Relaxed structures from a DFT study of an ordered monolayer of the thiol C18H38S (R-SH → RS* + ½ H2, R = octadecyl) on bare Pt(111)

They can include metastable forms, forms that only their symmetry keeps from distorting, and reference structures, such as a clean host or a free molecule. Many lattices were held, and may come from another functional. Learned potentials proposed many of the starting structures, and made any amorphous part.

A slab (18 C, 37 H, 12 Pt and 1 S atoms), relaxed in rev-vdW-DF2 with the first 6 atoms held:
68
Lattice="-4.1634 2.4037 0 0 -4.8075 0 0 0 48" pbc="T T F"
Pt 0 -3.205 1
Pt -1.388 -0.801 1
Pt -2.776 1.603 1
Pt -2.776 -1.603 3.266
Pt 0 -1.603 3.266
Pt -1.388 0.801 3.266
Pt -2.767 -0.008 5.535
Pt -1.383 -2.46 5.573
Pt -4.116 -2.384 5.575
Pt -1.248 -0.892 7.736
Pt -2.582 -3.289 7.985
Pt -4.011 -0.941 7.978
S -3.503 0.414 9.8
H -1.912 -1.346 10.301
C -2.229 -0.437 10.833
H -1.361 0.24 10.903
H -3.776 -1.317 12.06
C -2.819 -0.777 12.197
H -1.636 -2.566 12.425
H -3.057 0.148 12.755
C -1.862 -1.652 13.007
H -0.896 -1.124 13.124
H -3.385 -2.538 14.262
C -2.403 -2.04 14.381
H -1.279 -3.876 14.564
H -2.599 -1.127 14.975
C -1.466 -2.961 15.159
H -0.48 -2.469 15.271
H -2.983 0.963 16.424
C -1.998 -3.351 16.537
H -0.883 -0.384 16.722
H -2.189 -2.435 17.13
C -1.062 0.535 17.313
H -0.073 -3.786 17.417
H -2.572 -0.343 18.591
C -1.587 0.151 18.696
H -0.459 -1.682 18.87
H -1.774 -3.739 19.287
C -0.645 -0.769 19.468
H -3.822 2.128 19.574
H -2.152 -1.657 20.742
C -1.166 -1.164 20.848
H -0.042 -3.003 21.012
H -1.35 -0.252 21.448
C -0.22 -2.088 21.61
H -3.396 0.807 21.708
H -1.713 -2.977 22.903
C -0.729 -2.479 22.997
H -3.757 -1.907 23.166
H -0.911 -1.564 23.593
C -3.936 -0.989 23.758
H -2.95 -0.492 23.843
H -1.252 0.534 25.069
C -0.267 -3.775 25.152
H -3.294 1.607 25.311
H -0.444 -2.856 25.743
C -3.466 -2.282 25.905
H -2.479 -1.785 25.979
H -0.76 -0.77 27.237
C -3.941 2.141 27.306
H -2.803 0.315 27.462
H -4.116 -1.75 27.901
C -2.959 1.239 28.048
H -1.974 -3.069 28.089
H -0.217 -2.043 29.454
C -3.409 0.884 29.464
H -2.682 0.23 29.97
H -3.53 1.792 30.079

A slab (18 C, 37 H, 12 Pt and 1 S atoms), relaxed in rev-vdW-DF2 with the first 6 atoms held:
68
Lattice="-4.1634 2.4037 0 0 -4.8075 0 0 0 48" pbc="T T F"
Pt 0 -3.205 1
Pt -1.388 -0.801 1
Pt -2.776 1.603 1
Pt -2.776 -1.603 3.266
Pt 0 -1.603 3.266
Pt -1.388 0.801 3.266
Pt -1.388 -2.396 5.537
Pt -4.124 -2.376 5.575
Pt -2.818 0.029 5.574
Pt -1.392 -0.646 7.741
Pt -2.825 -3.002 7.977
Pt -4.125 -0.596 7.981
S -1.393 -3.351 9.752
H -1.453 -1.005 10.494
C -1.454 -1.985 10.991
H -3.588 -1.991 11.257
H -0.52 -2.096 11.569
C -2.685 -2.21 11.857
H -2.75 1.524 12.118
H -2.625 -0.32 12.925
C -2.695 -1.399 13.153
H -0.679 -3.802 13.388
H -1.796 -1.641 13.75
C -3.949 -1.675 13.979
H -4.032 2.04 14.145
H -3.916 0.129 15.179
C -3.988 -0.965 15.329
H -1.975 -3.404 15.532
H -3.096 -1.246 15.921
C -1.086 -3.695 16.125
H -1.158 0.014 16.249
H -1.081 -1.931 17.381
C -1.15 -3.03 17.498
H -3.303 1.728 17.676
H -0.264 -3.324 18.093
C -2.419 -3.379 18.272
H -2.488 0.328 18.378
H -2.431 -1.633 19.553
C -2.494 -2.734 19.656
H -0.487 -0.395 19.833
H -1.608 -3.031 20.25
C -3.763 1.71 20.426
H -3.825 0.607 20.524
H -3.778 -1.359 21.716
C -3.839 -2.461 21.814
H -1.831 -0.121 22.001
H -2.951 -2.759 22.405
C -0.941 -0.424 22.587
H -1.004 -1.526 22.683
H -0.944 -3.495 23.881
C -1.005 0.21 23.977
H -3.158 0.151 24.198
H -0.109 -0.089 24.557
C -2.259 -0.157 24.768
H -2.323 -1.26 24.86
H -2.241 -3.232 26.064
C -2.293 0.473 26.16
H -0.277 -2.01 26.436
H -1.382 0.178 26.715
C -3.524 0.1 26.985
H -3.574 -1.003 27.087
H -3.498 1.841 28.261
C -3.532 0.741 28.374
H -1.518 -1.784 28.71
H -2.605 0.465 28.906
C -0.578 -2.051 29.219
H -0.599 -3.137 29.405
H -0.57 -1.549 30.197

A slab (18 C, 37 H, 12 Pt and 1 S atoms), relaxed in rev-vdW-DF2 with the first 6 atoms held:
68
Lattice="-4.1634 2.4037 0 0 -4.8075 0 0 0 48" pbc="T T F"
Pt 0 -3.205 1
Pt -1.388 -0.801 1
Pt -2.776 1.603 1
Pt -2.776 -1.603 3.266
Pt 0 -1.603 3.266
Pt -1.388 0.801 3.266
Pt -1.401 -2.393 5.529
Pt -2.747 0.031 5.571
Pt -0.011 -0.039 5.58
Pt -4.087 -0.84 7.727
Pt -1.278 -0.829 7.985
Pt -2.688 1.511 7.979
S -1.901 -2.107 9.814
H -0.074 -4.047 10.254
C -3.306 -1.441 10.805
H -3.176 -0.348 10.872
H -3.307 1.592 12.037
C -3.323 -2.117 12.172
H -1.303 0.4 12.372
H -2.412 -1.857 12.742
C -0.409 -4.134 12.964
H -0.447 -3.033 13.074
H -0.421 -1.081 14.231
C -0.488 0.018 14.342
H -2.643 0.073 14.495
H -3.772 -2.09 14.946
C -1.765 0.368 15.102
H -1.835 -3.34 15.213
H -1.788 -1.386 16.369
C -1.857 -0.286 16.48
H -4.013 -0.236 16.63
H -0.979 0.008 17.086
C -3.135 0.065 17.235
H -3.207 1.166 17.337
H -3.164 -1.678 18.519
C -3.228 -0.577 18.618
H -1.22 -2.916 18.766
H -2.349 -0.28 19.222
C -0.342 -2.616 19.37
H -0.406 -1.514 19.464
H -0.372 -4.351 20.663
C -0.44 -3.25 20.756
H -2.596 -3.19 20.894
H -3.728 -0.543 21.363
C -1.721 -2.887 21.501
H -1.788 -1.785 21.594
H -1.758 0.188 22.798
C -1.822 -3.517 22.889
H -3.979 1.354 23.029
H -0.947 -3.215 23.495
C -3.103 1.661 23.632
H -3.168 -2.044 23.715
H -3.143 -0.059 24.946
C -3.203 1.044 25.026
H -1.194 -1.289 25.168
H -2.325 -3.458 25.626
C -0.317 -0.975 25.766
H -0.379 0.129 25.831
H -0.364 -2.673 27.11
C -0.422 -1.569 27.17
H -2.574 -1.499 27.304
H -3.711 1.15 27.771
C -1.702 -1.172 27.9
H -1.764 -0.069 27.942
H -1.754 -2.846 29.301
C -1.796 -1.743 29.313
H -2.736 -1.45 29.808
H -0.962 -1.388 29.94

A slab (36 C, 74 H, 28 Pt and 2 S atoms), relaxed in rev-vdW-DF2 with the first 14 atoms held:
140
Lattice="-9.7146 -2.4037 0 0 -4.8075 0 0 0 48" pbc="T T F"
Pt -6.939 -5.609 1
Pt -4.163 -5.609 1
Pt -8.327 -3.205 1
Pt -5.551 -3.205 1
Pt -2.776 -3.205 1
Pt 0 -3.205 1
Pt -1.388 -0.801 1
Pt -8.327 -6.41 3.266
Pt -6.939 -4.006 3.266
Pt -4.163 -4.006 3.266
Pt -1.388 -4.006 3.266
Pt -5.551 -1.603 3.266
Pt -2.776 -1.603 3.266
Pt 0 -1.603 3.266
Pt -8.304 -4.781 5.539
Pt -4.159 -2.39 5.514
Pt -1.396 -2.404 5.517
Pt -5.541 -4.811 5.58
Pt -2.771 -4.792 5.57
Pt -9.706 -2.458 5.627
Pt -6.97 -2.341 5.594
Pt -9.71 -5.586 7.752
Pt -2.797 -3.338 7.817
Pt -5.59 -3.16 7.769
Pt -4.341 -5.551 7.903
Pt -1.258 -0.758 7.927
Pt -7.01 -5.663 8.021
Pt -8.314 -3.213 8.06
S -2.822 -1.641 9.304
S -7.44 -4.353 9.883
H -9.571 -5.505 10.113
C -8.871 -5.033 10.832
H -4.186 -3.593 10.87
C -2.966 -1.833 11.126
H -9.37 -4.148 11.264
H -5.105 -2.136 11.258
H -2.018 -2.307 11.434
H -7.918 -2.066 11.438
C -4.173 -2.682 11.499
H -3.013 -0.81 11.539
C -8.448 -6.024 11.91
H -0.657 -4.607 11.954
H -7.737 -5.551 12.613
C -9.682 -6.523 12.673
H -5.303 -4.86 12.762
C -4.121 -3.062 12.982
H -0.519 -3.248 13.078
H -3.16 -3.575 13.19
H -6.235 -3.446 13.265
C -5.27 -3.968 13.419
H -8.821 -3.554 13.444
H -4.115 -2.146 13.606
C -9.375 -2.674 13.825
H -1.603 -1.231 13.832
H -8.697 -2.178 14.545
C -0.924 -0.734 14.554
H -6.289 -6.231 14.682
H -1.477 -4.655 14.923
C -5.142 -4.408 14.878
H -4.165 -4.913 15.021
H -7.238 -4.834 15.21
C -6.26 -5.34 15.34
H -0.096 -2.566 15.362
H -5.116 -3.513 15.531
H -2.593 -2.644 15.714
C -0.653 -1.679 15.725
C -1.925 -2.138 16.439
H -9.699 -3.583 16.452
H -7.263 -2.802 16.595
C -6.112 -5.788 16.794
H -2.484 -1.25 16.796
H -5.134 -1.487 16.924
H -8.208 -6.212 17.127
H -1.095 -3.96 17.264
C -7.231 -1.913 17.256
H -6.081 -4.897 17.451
H -3.592 -4.044 17.614
C -1.656 -3.073 17.619
C -2.925 -3.533 18.337
H -0.99 -2.565 18.344
H -8.238 -4.189 18.503
H -3.487 -2.646 18.692
C -7.086 -2.369 18.707
H -6.11 -2.878 18.837
H -9.184 -2.791 19.032
C -8.208 -3.3 19.164
H -2.087 -0.542 19.164
H -7.054 -6.288 19.369
H -4.583 -5.435 19.524
C -2.648 -4.462 19.519
C -3.914 -4.923 20.243
H -1.98 -3.951 20.239
H -9.222 -5.575 20.413
H -4.474 -4.036 20.6
C -8.068 -3.755 20.617
H -7.092 -4.264 20.749
H -0.452 -1.773 20.943
C -9.191 -4.686 21.074
H -3.072 -1.931 21.068
H -8.037 -2.866 21.277
H -5.567 -2.017 21.431
C -3.632 -1.045 21.425
H -2.963 -5.341 22.144
C -4.898 -1.504 22.149
H -0.491 -4.553 22.336
H -5.458 -5.424 22.504
C -9.046 -5.139 22.526
H -8.071 -5.65 22.655
H -1.429 -3.15 22.863
C -0.454 -3.662 22.993
H -4.056 -3.318 22.981
H -9.01 -4.249 23.184
H -6.55 -3.408 23.33
C -4.619 -2.431 23.333
C -5.888 -2.89 24.051
H -3.955 -1.916 24.054
H -1.499 -1.1 24.271
C -0.306 -4.109 24.447
H -6.454 -2.001 24.395
H -9.053 -7.039 24.572
H -2.407 -4.486 24.801
C -1.441 -5.015 24.925
H -5.06 -4.7 24.902
H -0.251 -3.218 25.101
H -7.549 -4.788 25.234
C -5.623 -3.809 25.244
C -6.899 -4.26 25.956
H -4.962 -3.292 25.967
H -2.551 -2.434 26.222
H -7.467 -3.367 26.279
C -1.293 -0.657 26.379
H -0.341 -1.207 26.494
C -2.457 -1.53 26.848
H -3.412 -0.982 26.783
H -6.061 -6.057 26.867
H -1.21 -4.573 27.028
C -6.628 -5.158 27.162
H -7.563 -5.494 27.638
H -6.034 -4.628 27.925
H -2.33 -1.857 27.892

A slab (36 C, 74 H, 28 Pt and 2 S atoms), relaxed in rev-vdW-DF2 with the first 14 atoms held:
140
Lattice="-9.7146 -2.4037 0 0 -4.8075 0 0 0 48" pbc="T T F"
Pt -6.939 -5.609 1
Pt -4.163 -5.609 1
Pt -8.327 -3.205 1
Pt -5.551 -3.205 1
Pt -2.776 -3.205 1
Pt 0 -3.205 1
Pt -1.388 -0.801 1
Pt -8.327 -6.41 3.266
Pt -6.939 -4.006 3.266
Pt -4.163 -4.006 3.266
Pt -1.388 -4.006 3.266
Pt -5.551 -1.603 3.266
Pt -2.776 -1.603 3.266
Pt 0 -1.603 3.266
Pt -8.311 -4.795 5.549
Pt -2.783 -4.815 5.517
Pt -4.2 -2.387 5.506
Pt -1.385 -2.401 5.51
Pt -5.551 -4.815 5.593
Pt -6.979 -2.359 5.602
Pt -0.001 -0.056 5.642
Pt -2.828 -3.177 7.71
Pt -5.573 -3.173 7.809
Pt -0.077 -3.188 7.783
Pt -4.253 -5.578 7.936
Pt -7.009 -5.651 7.985
Pt -8.407 -3.197 8.021
Pt -1.423 -0.765 7.957
S -2.856 -5.401 9.774
S -7.458 -4.307 9.819
H -9.582 -5.467 10.095
H -2.275 -2.886 10.386
H -4.67 -3.066 10.699
C -8.868 -4.99 10.797
C -2.777 -2.048 10.893
H -9.364 -4.103 11.228
H -7.882 -2.006 11.404
C -4.135 -2.458 11.453
H -4.763 -1.564 11.633
H -2.117 -1.686 11.705
C -8.423 -5.968 11.873
H -0.62 -4.572 11.937
C -9.644 -6.476 12.647
H -7.714 -5.481 12.568
H -5.564 -4.655 12.642
H -3.192 -4.028 12.61
C -3.946 -3.23 12.762
H -0.493 -3.206 13.045
C -5.219 -3.858 13.327
H -8.751 -3.49 13.419
H -6.033 -3.107 13.35
H -3.513 -2.545 13.518
C -9.31 -2.612 13.8
H -1.528 -1.182 13.843
H -8.627 -6.91 14.507
H -6.317 -6.131 14.61
C -0.842 -0.676 14.551
H -4.086 -5.055 14.73
C -4.999 -4.426 14.732
H -1.397 -4.6 14.923
H -7.103 -4.661 15.202
C -6.168 -5.252 15.266
H -9.699 -4.901 15.351
H -4.788 -3.59 15.429
H -2.475 -2.594 15.731
C -0.544 -1.615 15.719
H -9.585 -3.511 16.436
C -1.803 -2.081 16.449
H -7.148 -2.724 16.546
C -5.967 -5.728 16.706
H -5 -1.457 16.785
H -2.365 -1.197 16.809
H -8.062 -6.118 17.09
C -7.09 -1.832 17.201
H -0.954 -3.897 17.265
H -5.882 -4.849 17.374
H -3.447 -3.99 17.634
C -1.515 -3.012 17.626
H -0.846 -2.5 18.344
C -2.777 -3.476 18.352
H -8.084 -4.102 18.465
H -3.34 -2.591 18.71
C -6.925 -2.284 18.652
H -5.95 -2.798 18.771
H -9.022 -2.699 18.994
C -8.047 -3.211 19.123
H -1.93 -0.484 19.174
H -6.882 -6.202 19.312
H -4.423 -5.378 19.546
C -2.49 -4.404 19.532
H -1.818 -3.892 20.247
C -3.752 -4.864 20.262
H -9.057 -5.482 20.379
H -4.311 -3.976 20.618
C -7.902 -3.661 20.576
H -6.926 -4.17 20.708
H -0.285 -1.678 20.909
C -9.024 -4.591 21.038
H -2.906 -1.869 21.089
H -7.87 -2.77 21.234
C -3.467 -0.982 21.445
H -5.4 -1.953 21.454
H -2.796 -5.275 22.161
C -4.731 -1.44 22.171
H -0.32 -4.458 22.306
H -5.291 -5.359 22.524
C -8.876 -5.042 22.491
H -7.9 -5.551 22.619
H -1.257 -3.056 22.84
C -0.281 -3.567 22.963
H -3.891 -3.253 23.009
H -8.84 -4.15 23.148
H -6.386 -3.336 23.346
C -4.454 -2.364 23.357
C -5.728 -2.817 24.07
H -3.791 -1.849 24.078
H -1.313 -1.008 24.256
C -0.121 -4.014 24.417
H -6.293 -1.925 24.406
H -8.866 -6.94 24.533
H -2.217 -4.397 24.8
C -1.247 -4.923 24.909
H -4.909 -4.625 24.939
H -0.063 -3.121 25.07
H -7.405 -4.705 25.221
C -5.478 -3.733 25.269
C -6.769 -4.178 25.956
H -4.829 -3.213 26.001
H -2.334 -2.342 26.236
H -7.34 -3.283 26.265
C -1.074 -0.564 26.361
H -0.119 -1.113 26.459
H -3.184 -0.889 26.811
H -5.961 -5.978 26.89
C -2.227 -1.436 26.857
H -0.979 -4.478 27.007
C -6.532 -5.077 27.169
H -7.482 -5.408 27.62
H -5.957 -4.549 27.947
H -2.075 -1.76 27.898

A slab (36 C, 74 H, 28 Pt and 2 S atoms), relaxed in rev-vdW-DF2 with the first 14 atoms held:
140
Lattice="-9.7146 -2.4037 0 0 -4.8075 0 0 0 48" pbc="T T F"
Pt -6.939 -5.609 1
Pt -4.163 -5.609 1
Pt -8.327 -3.205 1
Pt -5.551 -3.205 1
Pt -2.776 -3.205 1
Pt 0 -3.205 1
Pt -1.388 -0.801 1
Pt -8.327 -6.41 3.266
Pt -6.939 -4.006 3.266
Pt -4.163 -4.006 3.266
Pt -1.388 -4.006 3.266
Pt -5.551 -1.603 3.266
Pt -2.776 -1.603 3.266
Pt 0 -1.603 3.266
Pt -5.544 -4.802 5.535
Pt -0.022 -4.781 5.529
Pt -4.167 -2.381 5.517
Pt -1.403 -2.365 5.521
Pt -8.286 -4.774 5.59
Pt -6.984 -2.378 5.567
Pt -2.788 -4.814 5.66
Pt -5.547 -3.116 7.738
Pt -0.047 -3.059 7.747
Pt -8.323 -3.05 7.945
Pt -2.79 -3.067 7.863
Pt -6.994 -5.464 7.958
Pt -4.136 -5.474 7.979
Pt -1.44 -0.655 7.989
S -5.569 -5.921 9.73
S 0.001 -0.402 9.772
H -6.077 -3.665 10.525
H -8.681 -4.765 10.747
H -0.748 -2.51 10.719
C -9.626 -4.235 10.947
H -3.634 -3.766 10.866
C -5.634 -4.565 10.979
C -4.277 -4.278 11.608
H -6.335 -4.972 11.732
H -3.768 -5.228 11.868
H -8.488 -6.709 12.042
C -9.703 -3.669 12.364
H -0.944 -0.717 12.482
H -7.585 -3.292 12.646
H -4.987 -2.49 12.59
C -8.542 -2.749 12.752
C -4.457 -3.423 12.865
H -2.488 -2.53 12.878
H -0.035 -2.118 13.069
H -5.122 -3.955 13.574
C -3.154 -3.067 13.579
H -7.52 -5.209 13.902
H -2.62 -3.996 13.863
C -8.671 -2.216 14.179
H -9.644 -6.503 14.29
H -6.568 -1.781 14.464
H -3.929 -1.285 14.525
C -7.543 -6.078 14.589
C -3.399 -2.212 14.824
H -8.706 -3.067 14.886
H -1.435 -1.311 14.916
H -4.092 -2.75 15.502
C -2.133 -1.837 15.593
H -6.524 -3.763 15.795
H -1.609 -2.758 15.918
C -7.674 -5.584 16.03
H -8.65 -5.073 16.156
H -5.575 -5.153 16.336
H -2.96 -4.854 16.478
C -6.551 -4.644 16.466
H -7.703 -6.457 16.712
C -2.412 -0.952 16.808
H -0.465 -4.819 16.853
H -3.093 -1.48 17.503
C -1.149 -0.525 17.556
H -5.531 -2.359 17.708
C -6.689 -4.177 17.915
H -0.605 -1.425 17.906
H -7.665 -3.666 18.044
H -4.591 -3.758 18.244
H -1.987 -3.522 18.392
C -5.566 -3.246 18.371
H -6.723 -5.061 18.582
C -1.43 -4.413 18.744
H -9.206 -5.855 18.757
H -2.103 -4.927 19.458
C -0.166 -3.959 19.474
H -4.56 -5.776 19.625
C -5.714 -2.789 19.822
H -9.325 -2.444 19.834
H -6.691 -2.282 19.949
H -3.619 -2.365 20.165
H -1.003 -2.139 20.291
C -4.596 -1.856 20.287
H -5.747 -3.677 20.484
H -8.225 -4.463 20.671
C -0.448 -3.027 20.652
C -8.9 -4.976 21.383
H -1.123 -3.535 21.368
H -3.592 -4.389 21.544
H -8.344 -5.866 21.74
C -4.751 -1.399 21.738
H -5.727 -5.697 21.86
H -2.656 -0.981 22.081
C -3.631 -5.277 22.205
H -0.016 -0.752 22.21
H -4.789 -2.287 22.399
C -9.187 -4.053 22.568
H -7.242 -3.104 22.625
C -7.931 -3.619 23.322
H -0.162 -2.16 23.268
H -2.622 -3.004 23.458
C -3.78 -4.821 23.657
H -7.388 -4.518 23.676
H -4.753 -4.306 23.782
H -1.681 -4.41 23.97
C -2.652 -3.897 24.114
H -8.766 -6.614 24.159
H -3.819 -5.709 24.317
C -8.226 -2.706 24.513
H -6.288 -1.743 24.594
H -8.92 -3.222 25.205
C -6.975 -2.279 25.279
H -1.613 -1.638 25.369
C -2.772 -3.45 25.571
H -6.425 -3.179 25.617
H -3.738 -2.93 25.721
H -0.666 -3.054 25.838
C -1.628 -2.537 26.014
H -7.821 -5.297 26.15
H -2.801 -4.341 26.228
C -7.276 -6.199 26.488
H -5.32 -5.237 26.596
H -7.966 -6.734 27.167
C -6.019 -5.784 27.252
C -1.722 -2.118 27.48
H -5.484 -1.859 27.642
H -2.664 -1.582 27.682
H -0.89 -1.455 27.768
H -6.257 -5.132 28.106
H -1.694 -2.998 28.145

A slab (18 C, 37 H, 16 Pt and 1 S atoms), relaxed in rev-vdW-DF2 with the first 8 atoms held:
72
Lattice="2.7756 4.8075 0 -2.7756 4.8075 0 0 0 48" pbc="T T F"
Pt 0 1.603 1
Pt -1.388 4.006 1
Pt 1.388 4.006 1
Pt 0 6.41 1
Pt 0 3.205 3.266
Pt -1.388 5.609 3.266
Pt 1.388 5.609 3.266
Pt 0 8.012 3.266
Pt -2.724 4.788 5.522
Pt -1.345 7.177 5.521
Pt 0.041 4.785 5.562
Pt -1.381 2.399 5.656
Pt 0.154 1.518 7.818
Pt 1.563 3.908 7.782
Pt -1.224 3.877 7.988
Pt 0.197 6.337 8.002
S -0.779 5.245 9.801
H 1.426 4.261 10.211
H -0.17 2.424 10.684
C 0.531 4.45 10.838
C 0.016 3.17 11.482
H 0.787 5.219 11.591
H -0.958 3.359 11.974
H -0.785 7.268 12.001
H -2.364 5.354 12.348
C 1.014 2.617 12.502
C 0.553 1.306 13.142
H 1.192 3.371 13.294
H -0.442 1.456 13.606
H -0.254 5.43 13.728
H -1.848 3.505 14.081
C -1.248 5.585 14.194
C -1.7 4.282 14.856
H -1.097 6.357 14.973
H 0.083 9.243 15.324
H 0.278 3.629 15.441
H 1.501 6.486 15.784
C -0.717 3.768 15.909
C -1.152 2.456 16.563
H -0.579 4.541 16.69
H 0.621 7.397 17.018
H 0.827 1.831 17.177
H 2.063 4.67 17.495
C -0.177 1.956 17.629
C 2.17 5.447 18.277
H -0.061 2.731 18.412
H 1.162 5.569 18.721
H -1.402 4.841 18.917
H -0.15 7.661 19.205
C -2.415 4.953 19.354
C -0.062 8.436 19.992
H 0.456 0.919 20.142
H 1.698 3.739 20.421
H -0.862 3.039 20.653
H 0.408 5.846 20.925
C 0.895 7.95 21.08
C 0.477 6.622 21.712
H -1.799 3.917 21.868
H -0.546 6.722 22.127
H -0.327 1.249 22.403
H 0.948 4.038 22.644
C 1.423 6.145 22.815
C 1.012 4.81 23.436
H 1.482 6.916 23.607
H -0.012 4.901 23.852
H 0.205 9.041 24.116
H -1.308 7.014 24.383
C 1.96 4.328 24.535
C 1.53 2.996 25.149
H 2.027 5.1 25.324
H 0.533 3.082 25.615
H -0.541 7.465 25.925

A slab (18 C, 37 H, 16 Pt and 1 S atoms), relaxed in rev-vdW-DF2 with the first 8 atoms held:
72
Lattice="-5.5512 0 0 0 -4.8075 0 0 0 48" pbc="T T F"
Pt -2.776 -3.205 1
Pt 0 -3.205 1
Pt -4.163 -0.801 1
Pt -1.388 -0.801 1
Pt -4.163 -4.006 3.266
Pt -1.388 -4.006 3.266
Pt -2.776 -1.603 3.266
Pt 0 -1.603 3.266
Pt -5.544 -4.802 5.527
Pt -2.788 -4.801 5.527
Pt -1.39 -2.415 5.537
Pt -4.168 -2.436 5.678
Pt -1.39 -0.739 7.743
Pt -4.166 -0.689 7.866
Pt -5.519 -3.097 8
Pt -2.808 -3.093 7.992
S -1.398 -3.461 9.785
H -3.32 -1.159 10.529
H -0.849 -1.198 10.532
C -1.405 -2.042 10.969
C -2.817 -1.648 11.387
H -3.411 -2.555 11.616
H -0.83 -2.438 11.828
H -4.684 -4.535 12.189
H -2.173 -4.643 12.379
C -2.802 -0.718 12.603
C -4.195 -0.256 13.033
H -4.827 -1.142 13.242
H -2.311 -1.232 13.454
H -0.533 -3.211 13.95
H -3.557 -3.262 14.052
C -4.163 -4.163 14.268
C -5.546 -3.739 14.763
H -0.599 -4.64 14.985
H -3.632 -4.69 15.087
H -1.859 -1.878 15.681
H -4.888 -1.943 15.781
C -5.498 -2.842 16.001
C -1.328 -2.411 16.496
H -1.938 -3.309 16.714
H -4.966 -3.373 16.815
H -3.183 -0.539 17.402
H -0.663 -0.621 17.519
C -1.28 -1.516 17.734
C -2.662 -1.075 18.22
H -3.28 -1.97 18.434
H -0.757 -2.051 18.552
H -4.508 -3.993 19.119
H -1.991 -4.099 19.25
C -2.616 -0.182 19.46
C -3.997 -4.539 19.937
H -4.625 -0.622 20.141
H -2.103 -0.721 20.281
H -0.284 -2.644 20.842
H -3.319 -2.767 20.983
C -3.952 -3.655 21.183
C -5.332 -3.2 21.659
H -0.414 -4.087 21.853
H -3.445 -4.205 22.001
H -1.604 -1.289 22.574
H -4.643 -1.441 22.715
C -5.283 -2.323 22.91
C -1.109 -1.86 23.385
H -1.752 -2.743 23.567
H -4.783 -2.881 23.727
H -2.955 -4.768 24.332
H -0.422 -0.116 24.466
C -1.062 -1 24.649
C -2.447 -0.55 25.114
H -3.09 -1.417 25.34
H -0.567 -1.571 25.457
H -2.391 -4.734 26.02

A slab (18 C, 37 H, 16 Pt and 1 S atoms), relaxed in rev-vdW-DF2 with the first 8 atoms held:
72
Lattice="2.7756 4.8075 0 -2.7756 4.8075 0 0 0 48" pbc="T T F"
Pt 0 1.603 1
Pt -1.388 4.006 1
Pt 1.388 4.006 1
Pt 0 6.41 1
Pt 0 3.205 3.266
Pt -1.388 5.609 3.266
Pt 1.388 5.609 3.266
Pt 0 8.012 3.266
Pt -1.364 2.389 5.528
Pt 0.03 4.803 5.527
Pt 1.37 2.418 5.636
Pt -2.754 4.801 5.552
Pt -1.273 3.95 7.797
Pt 0.089 6.371 7.794
Pt 0.124 1.576 7.994
Pt 1.48 3.933 7.981
S 2.315 5.072 9.811
H 0.374 6.507 10.231
H -0.457 4.211 10.646
C 0.973 5.804 10.842
C 0.106 4.713 11.457
H 1.514 6.384 11.614
H 0.745 3.938 11.924
H -1.474 6.075 12.026
H 0.398 8.568 12.318
C -0.857 5.286 12.501
C -1.771 4.226 13.119
H -0.279 5.786 13.302
H -1.15 3.413 13.547
H 2.248 5.605 13.784
H 1.31 3.28 14.035
C -2.69 4.783 14.207
C 1.937 3.734 14.827
H -2.076 5.247 15.003
H -0.227 7.714 15.238
H 0.447 5.141 15.527
H -0.558 2.843 15.728
C 1.038 4.293 15.93
C 0.087 3.256 16.528
H 1.668 4.721 16.734
H 0.676 2.398 16.912
H -1.363 4.68 17.273
H 0.366 7.198 17.432
C -0.789 3.811 17.652
C 1.018 7.59 18.237
H -0.142 4.207 18.459
H 1.592 6.717 18.609
H 2.365 4.219 19
H -1.492 6.751 19.135
C 0.151 8.145 19.368
C -0.831 7.123 19.943
H -1.972 3.715 20.179
H -0.269 6.238 20.302
H 0.538 3.762 20.73
H -0.577 1.506 20.847
C 1.09 2.869 21.085
C 0.097 1.854 21.653
H 1.753 3.229 21.896
H -2.128 5.761 21.992
H -1.282 3.306 22.477
H 0.36 5.861 22.58
C -0.736 2.402 22.813
C 1.045 6.198 23.382
H -0.059 2.743 23.62
H 1.592 5.291 23.711
H -0.317 7.648 24.231
H -1.476 5.386 24.334
C 0.225 6.739 24.555
C -0.767 5.717 25.111
H 0.913 7.067 25.357
H -0.243 4.82 25.481
H -1.353 6.13 25.947
